Relaxed structures from a DFT study of these cases:
- HfCl4 adsorbed on a full inhibitor layer of (dimethylamino)trimethylsilane (bound by SiMe3(NMe2) → SiC5H14N* + ½ H2; 1.8 per nm²) on bare Pt(111)
- the reaction [C5H14NSi]* + HfCl4 → Cl* + [C5H14NSi]HfCl3* at a full inhibitor layer of (dimethylamino)trimethylsilane (bound by SiMe3(NMe2) → SiC5H14N* + ½ H2; 1.8 per nm²) on bare Pt(111)
- the reaction HfCl4 → HfCl3* + Cl* at a full inhibitor layer of (dimethylamino)trimethylsilane (bound by SiMe3(NMe2) → SiC5H14N* + ½ H2; 1.8 per nm²) on bare Pt(111)
- HfCl4 adsorbed on a full inhibitor layer of (dimethylamino)trimethylsilane (bound by SiMe3(NMe2) → SiC5H14N* + ½ H2; 1.8 per nm²), less one molecule per cell, on bare Pt(111)
- the reaction HfCl4 → HfCl3* + Cl* at a full inhibitor layer of (dimethylamino)trimethylsilane (bound by SiMe3(NMe2) → SiC5H14N* + ½ H2; 1.8 per nm²), less one molecule per cell, on bare Pt(111)

They can include metastable forms and reference structures, such as a clean host or a free molecule. Learned potentials proposed many of the starting structures, and made any amorphous part.

A slab (C15H42N3Pt100Si3), relaxed in r2SCAN+rVV10 with the first 50 atoms held:
163
Lattice="13.878 0 0 -6.939 12.0187 0 0 0 25" pbc="T T F"
Pt 0 1.602 6
Pt 2.776 1.602 6
Pt 5.551 1.602 6
Pt 8.327 1.602 6
Pt 11.102 1.602 6
Pt -1.388 4.006 6
Pt 1.388 4.006 6
Pt 4.163 4.006 6
Pt 6.939 4.006 6
Pt 9.715 4.006 6
Pt -2.776 6.41 6
Pt 0 6.41 6
Pt 2.776 6.41 6
Pt 5.551 6.41 6
Pt 8.327 6.41 6
Pt -4.163 8.814 6
Pt -1.388 8.814 6
Pt 1.388 8.814 6
Pt 4.163 8.814 6
Pt 6.939 8.814 6
Pt -5.551 11.217 6
Pt -2.776 11.217 6
Pt 0 11.217 6
Pt 2.776 11.217 6
Pt 5.551 11.217 6
Pt 1.388 0.801 8.266
Pt 4.163 0.801 8.266
Pt 6.939 0.801 8.266
Pt 9.715 0.801 8.266
Pt 12.49 0.801 8.266
Pt 0 3.205 8.266
Pt 2.776 3.205 8.266
Pt 5.551 3.205 8.266
Pt 8.327 3.205 8.266
Pt 11.102 3.205 8.266
Pt -1.388 5.609 8.266
Pt 1.388 5.609 8.266
Pt 4.163 5.609 8.266
Pt 6.939 5.609 8.266
Pt 9.715 5.609 8.266
Pt -2.776 8.012 8.266
Pt 0 8.012 8.266
Pt 2.776 8.012 8.266
Pt 5.551 8.012 8.266
Pt 8.327 8.012 8.266
Pt -4.163 10.416 8.266
Pt -1.388 10.416 8.266
Pt 1.388 10.416 8.266
Pt 4.163 10.416 8.266
Pt 6.939 10.416 8.266
Pt -0.007 0.03 10.515
Pt 2.773 -0.001 10.478
Pt 4.165 2.4 10.465
Pt 6.981 2.386 10.528
Pt 12.486 2.401 10.536
Pt -2.757 4.824 10.54
Pt 2.756 4.799 10.529
Pt 5.561 4.812 10.47
Pt 8.344 4.822 10.489
Pt 1.383 7.21 10.496
Pt 4.156 7.222 10.487
Pt 6.942 7.222 10.486
Pt -5.54 9.607 10.512
Pt -2.789 9.585 10.525
Pt -0.003 9.593 10.479
Pt 2.771 9.647 10.534
Pt 5.552 9.628 10.493
Pt -1.373 12 10.475
Pt 4.152 12.017 10.544
Pt 8.361 0.01 10.588
Pt 1.366 2.418 10.567
Pt 9.704 2.39 10.553
Pt 0.034 4.78 10.594
Pt -4.133 7.218 10.584
Pt -1.393 7.172 10.557
Pt 2.805 1.582 12.739
Pt 5.536 1.601 12.721
Pt 4.228 4.014 12.714
Pt -5.567 11.231 12.743
Pt -2.765 11.214 12.743
Pt 0.002 11.169 12.733
Pt 11.116 1.617 12.79
Pt -1.391 4.019 12.804
Pt 6.949 4.023 12.75
Pt 9.709 4.003 12.76
Pt 0.03 6.409 12.804
Pt 2.798 6.43 12.776
Pt 5.546 6.423 12.772
Pt 8.282 6.424 12.752
Pt -1.367 8.819 12.767
Pt 1.404 8.793 12.781
Pt 4.164 8.809 12.777
Pt 6.902 8.825 12.769
Pt 5.556 11.22 12.777
Pt 0.023 1.606 12.947
Pt -4.208 8.869 12.938
Pt 8.277 1.566 13.012
Pt 1.488 3.989 13.02
Pt -2.811 6.468 12.993
Pt 2.799 11.205 13.001
H 5.828 1.017 15.02
C -0.032 1.623 14.998
C -4.467 9.087 14.972
H 3.424 0.855 15.055
H 4.035 3.427 15.096
H 9.769 4.726 15.125
H -0.873 8.895 15.136
C 2.852 11.097 15.055
N 7.897 1.42 15.23
N -3.012 6.503 15.219
H 8.406 8.731 15.229
H -4.433 10.155 15.216
H -0.099 11.592 15.204
H -0.296 0.613 15.34
H -0.865 2.28 15.262
H 10.881 2.443 15.287
H 6.747 3.182 15.326
N 1.958 3.86 15.252
H 3.631 5.154 15.265
H 8.764 6.174 15.291
H 2.18 10.278 15.34
H 3.865 10.787 15.345
H -1.779 4.826 15.386
H 1.318 5.864 15.378
H -0.937 6.385 15.447
C 6.701 0.606 15.541
H 8.48 3.419 15.553
C 3.371 4.143 15.589
C 9.693 5.699 15.621
C 7.649 2.765 15.785
H 0.108 4.643 15.819
C -1.823 5.848 15.776
Si 1.46 2.219 15.899
C 1.153 4.914 15.894
Si -3.172 8.188 15.914
Si 9.343 0.61 15.991
C 2.918 1.062 16.005
C -1.498 8.996 16.034
C 10.642 1.918 16.218
H -1.66 10.067 16.195
H 2.532 0.109 16.38
H 6.51 0.621 16.622
H 11.555 1.448 16.59
H 3.656 1.429 16.724
H 3.512 4.074 16.678
H 9.682 5.556 16.708
H 7.508 2.71 16.874
H -1.864 5.816 16.876
H -0.942 8.603 16.891
H 10.317 2.65 16.964
H 1.426 5.02 16.951
C 8.847 0.081 17.728
C 0.951 2.478 17.696
C -3.758 7.992 17.692
H 1.201 11.269 17.731
H 0.036 3.064 17.803
H 9.088 7.644 17.767
H 0.762 1.493 18.133
H -3.714 8.981 18.159
H 2.811 11.76 18.243
H 8.427 0.896 18.323
H 1.732 2.951 18.297
H -3.126 7.331 18.291

A slab (C15Cl4H42HfN3Pt100Si3), relaxed in r2SCAN+rVV10 with the first 50 atoms held:
168
Lattice="13.878 0 0 -6.939 12.0187 0 0 0 27.5" pbc="T T F"
Pt 0 1.602 6
Pt 2.776 1.602 6
Pt 5.551 1.602 6
Pt 8.327 1.602 6
Pt 11.102 1.602 6
Pt -1.388 4.006 6
Pt 1.388 4.006 6
Pt 4.163 4.006 6
Pt 6.939 4.006 6
Pt 9.715 4.006 6
Pt -2.776 6.41 6
Pt 0 6.41 6
Pt 2.776 6.41 6
Pt 5.551 6.41 6
Pt 8.327 6.41 6
Pt -4.163 8.814 6
Pt -1.388 8.814 6
Pt 1.388 8.814 6
Pt 4.163 8.814 6
Pt 6.939 8.814 6
Pt -5.551 11.217 6
Pt -2.776 11.217 6
Pt 0 11.217 6
Pt 2.776 11.217 6
Pt 5.551 11.217 6
Pt 1.388 0.801 8.266
Pt 4.163 0.801 8.266
Pt 6.939 0.801 8.266
Pt 9.715 0.801 8.266
Pt 12.49 0.801 8.266
Pt 0 3.205 8.266
Pt 2.776 3.205 8.266
Pt 5.551 3.205 8.266
Pt 8.327 3.205 8.266
Pt 11.102 3.205 8.266
Pt -1.388 5.609 8.266
Pt 1.388 5.609 8.266
Pt 4.163 5.609 8.266
Pt 6.939 5.609 8.266
Pt 9.715 5.609 8.266
Pt -2.776 8.012 8.266
Pt 0 8.012 8.266
Pt 2.776 8.012 8.266
Pt 5.551 8.012 8.266
Pt 8.327 8.012 8.266
Pt -4.163 10.416 8.266
Pt -1.388 10.416 8.266
Pt 1.388 10.416 8.266
Pt 4.163 10.416 8.266
Pt 6.939 10.416 8.266
Pt 0.021 0.026 10.52
Pt 2.793 0.009 10.485
Pt 11.095 0.012 10.542
Pt -1.355 2.389 10.549
Pt 4.161 2.4 10.485
Pt 6.953 2.416 10.475
Pt 9.733 2.409 10.483
Pt -2.732 4.792 10.502
Pt 2.735 4.786 10.537
Pt 5.531 4.804 10.483
Pt -1.366 7.199 10.486
Pt 1.382 7.202 10.524
Pt 4.143 7.2 10.486
Pt 6.948 7.188 10.547
Pt -5.536 9.611 10.535
Pt -2.799 9.595 10.498
Pt 0.018 9.631 10.534
Pt 2.802 9.634 10.519
Pt 5.57 9.612 10.475
Pt -1.34 11.999 10.533
Pt 1.369 2.41 10.577
Pt 0.009 4.794 10.615
Pt 8.352 4.837 10.558
Pt 9.679 7.216 10.571
Pt 1.405 11.984 10.583
Pt 11.133 1.481 12.736
Pt 8.314 1.624 12.722
Pt 9.609 4.075 12.719
Pt -2.792 6.431 12.706
Pt -1.387 8.857 12.708
Pt -2.756 11.227 12.749
Pt 5.615 11.172 12.75
Pt 2.824 1.581 12.785
Pt 5.555 1.628 12.752
Pt 4.179 4.009 12.782
Pt 6.882 4.013 12.775
Pt -1.251 4.057 12.824
Pt 2.799 6.393 12.829
Pt 5.508 6.405 12.768
Pt 1.449 8.818 12.758
Pt 4.184 8.782 12.775
Pt 6.921 8.825 12.766
Pt -5.515 11.199 12.773
Pt 0.031 6.484 12.887
Pt 0.108 1.556 13.033
Pt 1.479 3.954 13.04
Pt 8.244 6.46 13.04
Pt -4.14 8.831 12.955
Pt 2.827 11.173 12.975
Pt 0.046 11.255 12.987
Cl 11.06 3.199 14.502
H 3.488 2.371 15.026
C -3.929 8.761 14.998
C 3.024 11.134 15.02
C -0.098 1.293 15.076
H 8.191 2.213 15.102
H -1.068 9.46 15.145
H 13.487 0.236 15.188
N 8.111 6.442 15.238
H -3.071 8.116 15.226
N 0.024 11.261 15.189
H 5.897 1.069 15.305
H 5.982 6.556 15.292
Cl -0.407 6.808 15.27
H 3.167 10.089 15.32
H -2.039 11.625 15.31
H 3.942 11.674 15.289
H -4.073 12.013 15.321
H -0.973 1.875 15.369
H 8.92 4.509 15.367
Hf 1.064 4.809 15.367
H 6.653 4.921 15.393
H 6.075 8.73 15.352
H 0.676 9.258 15.382
H -3.679 9.765 15.353
H 10.128 5.803 15.471
H 7.102 10.135 15.464
C -0.187 9.87 15.645
C 5.826 0.047 15.68
C 6.791 5.958 15.714
C 9.124 5.498 15.77
H 4.014 3.813 15.909
Si 8.468 8.119 15.895
C 6.912 9.156 15.911
Si 1.591 11.872 15.923
C 8.427 1.707 16.047
C 3.512 2.848 16.009
Cl 2.814 6.21 16.173
C 2.421 0.07 16.317
Si 1.175 1.448 16.422
H 9.39 2.089 16.396
N 2.13 3.044 16.534
H -5.068 11.164 16.506
H 4.09 2.22 16.694
H -0.347 9.84 16.729
H 5.81 0.047 16.779
H 7.669 1.991 16.783
H 6.751 6.005 16.811
Cl -0.706 4.152 16.882
H 9.061 5.455 16.862
H 6.584 9.303 16.946
H 3.212 0.137 17.067
C 8.975 7.911 17.695
C 1.656 11.255 17.695
H -3.937 7.417 17.811
H 1.809 10.177 17.764
H 13.603 0.184 17.892
C 0.267 1.126 18.032
C 2.295 3.416 17.971
H 2.935 4.296 18.037
H -4.812 8.915 18.122
H 2.514 11.739 18.174
H -0.457 1.892 18.3
H 8.236 7.376 18.296
H 0.773 11.518 18.283
H 1.332 3.637 18.423
H 2.774 2.597 18.518
H 0.955 0.979 18.867

A slab (C10Cl4H28HfN2Pt100Si2), relaxed in r2SCAN+rVV10 with the first 50 atoms held:
147
Lattice="13.878 0 0 -6.939 12.0187 0 0 0 25" pbc="T T F"
Pt 0 1.602 6
Pt 2.776 1.602 6
Pt 5.551 1.602 6
Pt 8.327 1.602 6
Pt 11.102 1.602 6
Pt -1.388 4.006 6
Pt 1.388 4.006 6
Pt 4.163 4.006 6
Pt 6.939 4.006 6
Pt 9.715 4.006 6
Pt -2.776 6.41 6
Pt 0 6.41 6
Pt 2.776 6.41 6
Pt 5.551 6.41 6
Pt 8.327 6.41 6
Pt -4.163 8.814 6
Pt -1.388 8.814 6
Pt 1.388 8.814 6
Pt 4.163 8.814 6
Pt 6.939 8.814 6
Pt -5.551 11.217 6
Pt -2.776 11.217 6
Pt 0 11.217 6
Pt 2.776 11.217 6
Pt 5.551 11.217 6
Pt 1.388 0.801 8.266
Pt 4.163 0.801 8.266
Pt 6.939 0.801 8.266
Pt 9.715 0.801 8.266
Pt 12.49 0.801 8.266
Pt 0 3.205 8.266
Pt 2.776 3.205 8.266
Pt 5.551 3.205 8.266
Pt 8.327 3.205 8.266
Pt 11.102 3.205 8.266
Pt -1.388 5.609 8.266
Pt 1.388 5.609 8.266
Pt 4.163 5.609 8.266
Pt 6.939 5.609 8.266
Pt 9.715 5.609 8.266
Pt -2.776 8.012 8.266
Pt 0 8.012 8.266
Pt 2.776 8.012 8.266
Pt 5.551 8.012 8.266
Pt 8.327 8.012 8.266
Pt -4.163 10.416 8.266
Pt -1.388 10.416 8.266
Pt 1.388 10.416 8.266
Pt 4.163 10.416 8.266
Pt 6.939 10.416 8.266
Pt 0.007 0.022 10.514
Pt 2.787 0.001 10.481
Pt 4.171 2.386 10.488
Pt 6.954 2.406 10.491
Pt 9.714 2.402 10.483
Pt 12.497 2.384 10.521
Pt -2.758 4.812 10.514
Pt 2.752 4.775 10.545
Pt 5.546 4.803 10.487
Pt 8.33 4.826 10.505
Pt -1.393 7.193 10.502
Pt 1.394 7.218 10.481
Pt 4.171 7.2 10.485
Pt 6.956 7.22 10.545
Pt -2.794 9.596 10.492
Pt 0.003 9.629 10.536
Pt 2.788 9.627 10.524
Pt 5.581 9.603 10.513
Pt 8.325 9.602 10.532
Pt -1.349 11.995 10.55
Pt 4.138 12.004 10.515
Pt 1.371 2.409 10.598
Pt 0.027 4.783 10.552
Pt -4.155 7.195 10.557
Pt 1.387 11.985 10.603
Pt 0.024 6.414 12.745
Pt -1.388 8.812 12.737
Pt 5.556 11.223 12.732
Pt 2.817 1.573 12.767
Pt 5.568 1.612 12.767
Pt 8.333 1.617 12.766
Pt 11.09 1.607 12.761
Pt -1.401 3.98 12.761
Pt 4.2 3.988 12.766
Pt 6.949 4.013 12.784
Pt 9.698 3.992 12.769
Pt 2.794 6.397 12.761
Pt 5.541 6.374 12.781
Pt 1.409 8.777 12.764
Pt 4.154 8.78 12.756
Pt -5.534 11.219 12.761
Pt -2.78 11.192 12.758
Pt -2.764 6.388 12.873
Pt 8.312 6.377 12.885
Pt -4.151 8.82 12.866
Pt 6.918 8.808 12.888
Pt -0.008 1.574 12.957
Pt 1.413 3.973 13.007
Pt 0.025 11.217 13.008
Pt 2.813 11.201 12.968
C -0.196 1.499 15.005
C 2.964 11.101 15.018
H 3.396 1.61 15.062
H 7.854 2.12 15.077
H 0.346 5.903 15.145
N 1.398 4.061 15.187
Hf 8.92 7.674 15.18
H -1.081 9.262 15.159
N -0.044 11.115 15.183
H -0.193 0.443 15.308
H 12.699 1.909 15.265
H 2.746 5.687 15.328
Cl -2.741 6.434 15.309
Cl 6.763 8.966 15.318
H 0.685 9.123 15.338
H 3.12 10.05 15.288
H -2.135 11.401 15.307
H 3.87 11.644 15.318
H 5.762 0.88 15.366
H 3.518 4.092 15.359
H -0.68 4.472 15.356
C 0.275 4.923 15.633
C -0.194 9.704 15.627
C 2.653 4.662 15.702
C -1.221 11.86 15.693
Si 1.157 2.377 15.909
Si 1.505 11.817 15.905
C 2.791 1.497 15.972
C 8.328 1.654 15.951
H 9.334 2.078 16.02
H 2.609 0.425 16.105
Cl 7.966 5.958 16.502
Cl -3.956 9.355 16.554
H 0.318 5.063 16.718
H -0.33 9.672 16.712
H 3.387 1.852 16.817
H 7.769 1.981 16.833
H 2.632 4.683 16.799
H -1.246 11.811 16.789
C 0.606 2.613 17.685
C 1.583 11.241 17.688
H -0.405 3.015 17.772
H 1.776 10.172 17.787
H 0.608 1.625 18.155
H 2.416 11.769 18.162
H 1.281 3.244 18.269
H 0.685 11.486 18.26

A slab (C10Cl4H28HfN2Pt100Si2), relaxed in r2SCAN+rVV10 with the first 50 atoms held:
147
Lattice="13.878 0 0 -6.939 12.0187 0 0 0 25" pbc="T T F"
Pt 0 1.602 6
Pt 2.776 1.602 6
Pt 5.551 1.602 6
Pt 8.327 1.602 6
Pt 11.102 1.602 6
Pt -1.388 4.006 6
Pt 1.388 4.006 6
Pt 4.163 4.006 6
Pt 6.939 4.006 6
Pt 9.715 4.006 6
Pt -2.776 6.41 6
Pt 0 6.41 6
Pt 2.776 6.41 6
Pt 5.551 6.41 6
Pt 8.327 6.41 6
Pt -4.163 8.814 6
Pt -1.388 8.814 6
Pt 1.388 8.814 6
Pt 4.163 8.814 6
Pt 6.939 8.814 6
Pt -5.551 11.217 6
Pt -2.776 11.217 6
Pt 0 11.217 6
Pt 2.776 11.217 6
Pt 5.551 11.217 6
Pt 1.388 0.801 8.266
Pt 4.163 0.801 8.266
Pt 6.939 0.801 8.266
Pt 9.715 0.801 8.266
Pt 12.49 0.801 8.266
Pt 0 3.205 8.266
Pt 2.776 3.205 8.266
Pt 5.551 3.205 8.266
Pt 8.327 3.205 8.266
Pt 11.102 3.205 8.266
Pt -1.388 5.609 8.266
Pt 1.388 5.609 8.266
Pt 4.163 5.609 8.266
Pt 6.939 5.609 8.266
Pt 9.715 5.609 8.266
Pt -2.776 8.012 8.266
Pt 0 8.012 8.266
Pt 2.776 8.012 8.266
Pt 5.551 8.012 8.266
Pt 8.327 8.012 8.266
Pt -4.163 10.416 8.266
Pt -1.388 10.416 8.266
Pt 1.388 10.416 8.266
Pt 4.163 10.416 8.266
Pt 6.939 10.416 8.266
Pt 0.002 0.026 10.52
Pt 2.78 0.004 10.487
Pt -1.377 2.388 10.524
Pt 4.167 2.392 10.491
Pt 6.952 2.411 10.493
Pt 9.717 2.401 10.487
Pt -2.758 4.813 10.52
Pt 0.028 4.786 10.549
Pt 2.754 4.779 10.544
Pt 5.548 4.812 10.497
Pt 8.33 4.822 10.512
Pt -1.392 7.196 10.5
Pt 1.399 7.216 10.481
Pt 4.18 7.206 10.495
Pt 6.951 7.21 10.531
Pt 9.719 7.191 10.544
Pt -2.789 9.603 10.489
Pt 0.012 9.631 10.535
Pt 2.801 9.622 10.532
Pt 5.569 9.611 10.505
Pt 8.321 9.614 10.501
Pt -1.345 12.001 10.547
Pt 4.145 12.004 10.525
Pt 1.372 2.411 10.601
Pt 1.392 11.985 10.6
Pt 0.024 6.418 12.737
Pt -1.383 8.808 12.728
Pt 2.809 1.575 12.773
Pt 5.562 1.613 12.767
Pt 8.337 1.617 12.768
Pt 11.099 1.604 12.761
Pt -1.404 3.988 12.757
Pt 4.207 4.003 12.768
Pt 6.949 4.009 12.787
Pt 9.698 4.001 12.773
Pt 2.81 6.41 12.758
Pt -4.174 8.823 12.777
Pt 1.422 8.78 12.762
Pt 4.182 8.796 12.786
Pt -5.544 11.198 12.774
Pt -2.78 11.205 12.756
Pt 5.576 11.196 12.759
Pt -2.793 6.406 12.874
Pt 5.55 6.396 12.853
Pt 8.307 6.409 12.882
Pt 6.941 8.819 12.861
Pt -0.007 1.57 12.964
Pt 1.415 3.979 13.003
Pt 0.024 11.214 13.006
Pt 2.819 11.208 12.964
C -0.21 1.536 15.011
C 2.962 11.117 15.013
H 3.372 1.602 15.074
H 7.827 2.101 15.084
H 0.38 5.949 15.117
Hf 6.861 7.264 15.12
H -1.063 9.218 15.146
N 1.405 4.091 15.174
Cl -2.724 6.507 15.183
N -0.049 11.088 15.178
H -0.219 0.485 15.331
H 12.688 1.961 15.257
H 3.528 4.099 15.343
H -0.671 4.542 15.346
H 2.775 5.703 15.307
H 0.704 9.103 15.317
H 3.141 10.071 15.285
H -2.143 11.346 15.308
H 3.855 11.678 15.315
H 5.731 0.836 15.37
C 0.295 4.974 15.613
C -0.181 9.672 15.613
C 2.67 4.681 15.683
C -1.233 11.815 15.696
Si 1.143 2.419 15.912
Si 1.494 11.801 15.906
C 2.769 1.521 15.989
C 8.282 1.634 15.967
H 2.569 0.457 16.148
H 9.277 2.075 16.073
Cl 4.778 7.855 16.099
Cl 7.276 5.184 16.152
Cl 8.31 8.802 16.161
H 0.345 5.128 16.695
H -0.305 9.631 16.699
H 3.376 1.888 16.822
H 7.689 1.944 16.833
H 2.653 4.711 16.779
H -1.25 11.768 16.792
C 0.584 2.683 17.681
C 1.588 11.203 17.68
H -0.424 3.096 17.75
H 1.815 10.139 17.759
H 0.572 1.704 18.169
H 2.406 11.747 18.162
H 1.259 3.319 18.257
H 0.684 11.411 18.258

A slab (C10Cl4H28HfN2Pt100Si2), relaxed in r2SCAN+rVV10 with the first 50 atoms held:
147
Lattice="13.878 0 0 -6.939 12.0187 0 0 0 25" pbc="T T F"
Pt 0 1.602 6
Pt 2.776 1.602 6
Pt 5.551 1.602 6
Pt 8.327 1.602 6
Pt 11.102 1.602 6
Pt -1.388 4.006 6
Pt 1.388 4.006 6
Pt 4.163 4.006 6
Pt 6.939 4.006 6
Pt 9.715 4.006 6
Pt -2.776 6.41 6
Pt 0 6.41 6
Pt 2.776 6.41 6
Pt 5.551 6.41 6
Pt 8.327 6.41 6
Pt -4.163 8.814 6
Pt -1.388 8.814 6
Pt 1.388 8.814 6
Pt 4.163 8.814 6
Pt 6.939 8.814 6
Pt -5.551 11.217 6
Pt -2.776 11.217 6
Pt 0 11.217 6
Pt 2.776 11.217 6
Pt 5.551 11.217 6
Pt 1.388 0.801 8.266
Pt 4.163 0.801 8.266
Pt 6.939 0.801 8.266
Pt 9.715 0.801 8.266
Pt 12.49 0.801 8.266
Pt 0 3.205 8.266
Pt 2.776 3.205 8.266
Pt 5.551 3.205 8.266
Pt 8.327 3.205 8.266
Pt 11.102 3.205 8.266
Pt -1.388 5.609 8.266
Pt 1.388 5.609 8.266
Pt 4.163 5.609 8.266
Pt 6.939 5.609 8.266
Pt 9.715 5.609 8.266
Pt -2.776 8.012 8.266
Pt 0 8.012 8.266
Pt 2.776 8.012 8.266
Pt 5.551 8.012 8.266
Pt 8.327 8.012 8.266
Pt -4.163 10.416 8.266
Pt -1.388 10.416 8.266
Pt 1.388 10.416 8.266
Pt 4.163 10.416 8.266
Pt 6.939 10.416 8.266
Pt 0.01 0.02 10.521
Pt 2.784 0.001 10.486
Pt -1.368 2.381 10.544
Pt 4.168 2.399 10.488
Pt 6.946 2.415 10.488
Pt 9.72 2.401 10.501
Pt -2.752 4.79 10.501
Pt 2.742 4.785 10.543
Pt 5.549 4.818 10.491
Pt 8.353 4.812 10.54
Pt -1.38 7.203 10.478
Pt 1.401 7.215 10.481
Pt 4.176 7.204 10.499
Pt 6.939 7.202 10.534
Pt 9.697 7.202 10.507
Pt -2.792 9.601 10.49
Pt 0.013 9.626 10.542
Pt 2.808 9.626 10.532
Pt 5.567 9.612 10.502
Pt 8.313 9.608 10.505
Pt -1.347 11.995 10.546
Pt 11.087 0.007 10.553
Pt 1.382 2.416 10.598
Pt 0.006 4.774 10.588
Pt 1.391 11.978 10.588
Pt 8.304 1.59 12.735
Pt -2.79 6.446 12.749
Pt -1.406 8.799 12.747
Pt 11.113 1.498 12.757
Pt 2.823 1.564 12.775
Pt 5.552 1.601 12.766
Pt 4.199 4.007 12.763
Pt 6.892 4.011 12.79
Pt -1.304 4.066 12.777
Pt 9.601 4.084 12.767
Pt 2.807 6.421 12.767
Pt 0.025 6.467 12.759
Pt -4.168 8.808 12.796
Pt 1.426 8.78 12.766
Pt 4.186 8.79 12.794
Pt -5.525 11.172 12.776
Pt -2.783 11.193 12.762
Pt 5.599 11.158 12.772
Pt 0.057 1.547 12.948
Pt 5.542 6.4 12.87
Pt 8.302 6.446 12.897
Pt 6.939 8.812 12.876
Pt 1.463 3.994 13.027
Pt 0.004 11.185 13.005
Pt 2.797 11.169 12.978
Cl 11.013 3.291 14.596
C 0.007 1.433 15.002
C 2.935 11.128 15.026
H 3.535 1.692 15.121
H 7.891 2.094 15.068
Hf 6.892 7.203 15.128
H -1.046 9.155 15.137
N 1.496 4.119 15.201
H 0.494 5.984 15.174
N -0.072 11.04 15.183
H 0.166 0.383 15.284
H 12.872 1.697 15.318
H 3.627 4.138 15.317
H 2.862 5.737 15.329
H 0.721 9.07 15.323
H 3.143 10.093 15.318
H -2.17 11.257 15.3
H 3.816 11.717 15.317
H 5.676 0.763 15.363
H -0.567 4.587 15.44
C -0.176 9.623 15.615
C 2.773 4.707 15.687
C 0.407 5.013 15.675
C -1.271 11.744 15.693
Si 1.272 2.43 15.917
Si 1.451 11.778 15.92
C 2.938 1.616 16.037
C 8.18 1.601 16.005
Cl 6.975 5.066 16.141
Cl 4.945 8.105 16.15
H 2.78 0.551 16.233
Cl 8.641 8.402 16.173
H 9.128 2.047 16.316
H -0.306 9.579 16.701
H 7.431 1.871 16.755
H 2.783 4.714 16.785
H 0.498 5.159 16.756
H -1.294 11.701 16.79
H 3.525 2.036 16.859
C 0.649 2.667 17.669
H -0.37 3.056 17.708
C 1.553 11.171 17.691
H 1.797 10.111 17.764
H 0.641 1.683 18.147
H 2.362 11.724 18.177
H 1.29 3.312 18.273
H 0.645 11.362 18.269
